Relaxed structures: R-3m RbTmO2(0001) on P42/mnm TiO2(110)

4 cells of RbTmO2(0001) on 2 of TiO2(110), with [1-100] along [001]; the film is strained by +0.3% and −4.7% in the plane and +1.2% along its normal. The learned potential PET-MAD placed the film on the substrate, for up to three pairs of terminations. DFT then relaxed up to 6 Å on each side of the interface, with the rest of the substrate held and the rest of the film rigid, and the same atoms of each slab alone.

The interface (72 O, 12 Rb, 24 Ti and 12 Tm atoms), relaxed in r2SCAN+rVV10:
120
Lattice="5.9148 0 0 0 6.4877 0 0 0 53.76" pbc="T T F"
O 0.01 6.484 6.719
O 2.968 6.484 6.719
Ti 1.497 0.003 7.781
Ti 4.454 0.003 7.781
O 1.484 2.026 7.847
O 4.441 2.026 7.847
O 1.485 4.46 7.853
O 4.442 4.46 7.853
Ti 0.004 3.245 8.175
Ti 2.961 3.245 8.175
O 0 0.003 9.258
O 2.958 0.003 9.258
O 0 3.242 9.972
O 2.957 3.242 9.972
Ti 0.012 6.487 11.11
Ti 2.969 6.487 11.11
O 1.478 1.298 11.219
O 4.436 1.298 11.219
O 1.478 5.187 11.218
O 4.435 5.187 11.218
Ti 1.478 3.243 11.33
Ti 4.436 3.243 11.33
O 0 3.244 12.506
O 2.957 3.244 12.506
O 0 0 13.21
O 2.957 0 13.21
Ti 1.479 0 14.48
Ti 4.436 0 14.48
O 1.479 1.974 14.48
O 4.436 1.974 14.48
Ti 0 3.244 14.48
Ti 2.957 3.244 14.48
O 1.479 4.514 14.48
O 4.436 4.514 14.48
O 0 0 15.75
O 2.957 0 15.75
O 0 3.244 16.454
O 2.957 3.244 16.454
Ti 0 0 17.724
Ti 2.957 0 17.724
O 1.479 1.27 17.724
O 4.436 1.27 17.724
Ti 1.479 3.244 17.724
Ti 4.436 3.244 17.724
O 1.479 5.218 17.724
O 4.436 5.218 17.724
O 0 3.244 18.994
O 2.957 3.244 18.994
O 0 0 19.698
O 2.957 0 19.698
Ti 1.478 0.005 20.884
Ti 4.435 0.005 20.885
O 1.479 1.954 20.987
O 4.435 1.954 20.988
O 1.478 4.537 20.987
O 4.435 4.537 20.988
Ti 2.957 3.248 21.054
Ti 5.912 3.248 21.055
O 0 0.002 22.259
O 2.954 0.002 22.261
O 2.955 3.244 22.961
O 5.914 3.245 22.958
Ti 2.959 0 24.047
Ti 5.904 0 24.044
Ti 1.466 3.244 24.337
O 1.472 1.213 24.431
O 4.431 1.219 24.409
Ti 4.419 3.244 24.439
O 1.472 5.275 24.431
O 4.431 5.269 24.409
O 0.011 3.244 25.499
O 2.928 3.244 25.502
Rb 1.382 1.64 27.705
Rb 1.376 4.848 27.705
O 2.418 -0.001 29.671
O 5.485 1.621 29.743
O 2.411 3.243 29.677
O 5.485 4.866 29.744
Tm 3.501 1.621 30.725
Tm 3.501 4.865 30.725
Tm 0.524 0 30.858
Tm 0.521 3.243 30.863
O 4.454 -0.001 31.948
O 4.452 3.243 31.95
O 1.55 1.621 31.999
O 1.55 4.866 31.999
Rb 5.5 1.621 34.064
Rb 2.543 3.243 34.064
Rb 5.5 4.865 34.064
Rb 2.543 6.487 34.064
O 0.552 0 36.18
O 3.509 1.622 36.18
O 0.552 3.244 36.18
O 3.509 4.866 36.18
Tm 4.514 0 37.334
Tm 1.557 1.622 37.334
Tm 4.514 3.244 37.334
Tm 1.557 4.866 37.334
O 2.562 0 38.49
O 5.519 1.622 38.49
O 2.562 3.244 38.49
O 5.519 4.866 38.49
Rb 3.528 1.621 40.604
Rb 0.571 3.243 40.604
Rb 3.528 4.865 40.604
Rb 0.571 6.487 40.604
O 4.58 0 42.71
O 1.553 1.622 42.663
O 4.58 3.243 42.71
O 1.553 4.865 42.663
Tm 2.601 3.243 43.824
Tm 2.601 6.486 43.824
Tm 5.534 1.622 43.983
Tm 5.534 4.865 43.983
O 3.548 1.622 45.021
O 3.548 4.865 45.021
O 0.712 0 45.108
O 0.712 3.244 45.108
Rb 1.782 1.621 46.968
Rb 1.782 4.865 46.968

The strained slab of R-3m RbTmO2(0001) alone (24 O, 12 Rb and 12 Tm atoms), relaxed in r2SCAN+rVV10:
48
Lattice="5.9148 0 0 0 6.4877 0 0 0 33.6" pbc="T T F"
Rb 1.32 1.619 7.305
Rb 1.314 4.864 7.305
O 2.388 0 9.092
O 2.388 3.244 9.092
O 5.468 1.622 9.182
O 5.467 4.866 9.183
Tm 3.483 1.622 10.193
Tm 3.483 4.866 10.193
Tm 0.492 3.244 10.35
Tm 0.492 0 10.35
O 4.429 0 11.395
O 1.538 1.622 11.445
O 4.429 3.244 11.395
O 1.538 4.866 11.445
Rb 5.486 1.62 13.532
Rb 2.528 3.242 13.532
Rb 5.486 4.864 13.532
Rb 2.528 6.486 13.532
O 3.495 1.621 15.648
O 0.538 3.243 15.648
O 3.495 4.865 15.648
O 0.538 6.487 15.648
Tm 1.543 1.621 16.802
Tm 4.5 3.242 16.802
Tm 1.543 4.864 16.802
Tm 4.5 6.486 16.802
O 5.505 1.621 17.957
O 2.547 3.243 17.957
O 5.505 4.864 17.957
O 2.547 6.486 17.957
Rb 3.514 1.62 20.072
Rb 0.557 3.242 20.072
Rb 3.514 4.864 20.072
Rb 0.557 6.486 20.072
O 1.538 1.62 22.13
O 1.538 4.864 22.13
O 4.565 3.242 22.178
O 4.565 6.486 22.178
Tm 2.586 3.241 23.292
Tm 2.586 6.485 23.292
Tm 5.52 1.62 23.451
Tm 5.52 4.864 23.451
O 3.534 1.62 24.488
O 3.534 4.864 24.488
O 0.697 3.242 24.576
O 0.697 6.486 24.576
Rb 1.767 1.62 26.435
Rb 1.767 4.864 26.435
